Relaxed structures: Fm-3m ThGe(100) on R-3m CdCN2(01-12)

5 cells of ThGe(100) on 5 of CdCN2(01-12), with [001] along [20-2-1]; the film is strained by +4.6% and −3.5% in the plane and +0.3% along its normal. The learned potential PET-MAD placed the film on the substrate, for up to three pairs of terminations. DFT then relaxed up to 6 Å on each side of the interface, with the rest of the substrate held and the rest of the film rigid, and the same atoms of each slab alone.

The strained slab of Fm-3m ThGe(100) alone (20 Ge and 20 Th atoms), relaxed in r2SCAN+rVV10:
40
Lattice="3.5329 5.2726 0 -10.5986 10.5452 0 0 0 22.4" pbc="T T F"
Ge -3.08 4.695 6.617
Ge 1.159 5.75 6.617
Ge -3.787 8.913 6.617
Ge -8.733 12.076 6.617
Ge -4.493 13.131 6.617
Th -0.607 3.113 6.759
Th -5.553 6.277 6.759
Th -1.314 7.331 6.759
Th -6.26 10.495 6.759
Th -6.966 14.713 6.759
Ge -0.609 3.113 9.695
Th -3.082 4.695 9.677
Th 1.158 5.75 9.677
Ge -5.555 6.277 9.695
Ge -1.315 7.331 9.695
Th -3.788 8.913 9.677
Ge -6.261 10.495 9.695
Th -8.734 12.077 9.677
Th -4.495 13.131 9.677
Ge -6.968 14.713 9.695
Th -0.608 3.114 12.703
Ge -3.085 4.691 12.706
Ge 1.154 5.746 12.706
Th -5.554 6.278 12.703
Th -1.315 7.332 12.703
Ge -3.792 8.909 12.706
Th -6.261 10.496 12.703
Ge -8.738 12.073 12.706
Ge -4.499 13.127 12.706
Th -6.967 14.714 12.703
Th -3.08 4.691 15.641
Th 1.16 5.745 15.641
Th -3.786 8.909 15.641
Th -8.732 12.072 15.641
Th -4.493 13.127 15.641
Ge -0.604 3.109 15.825
Ge -5.55 6.272 15.825
Ge -1.311 7.327 15.825
Ge -6.256 10.49 15.825
Ge -6.963 14.708 15.825
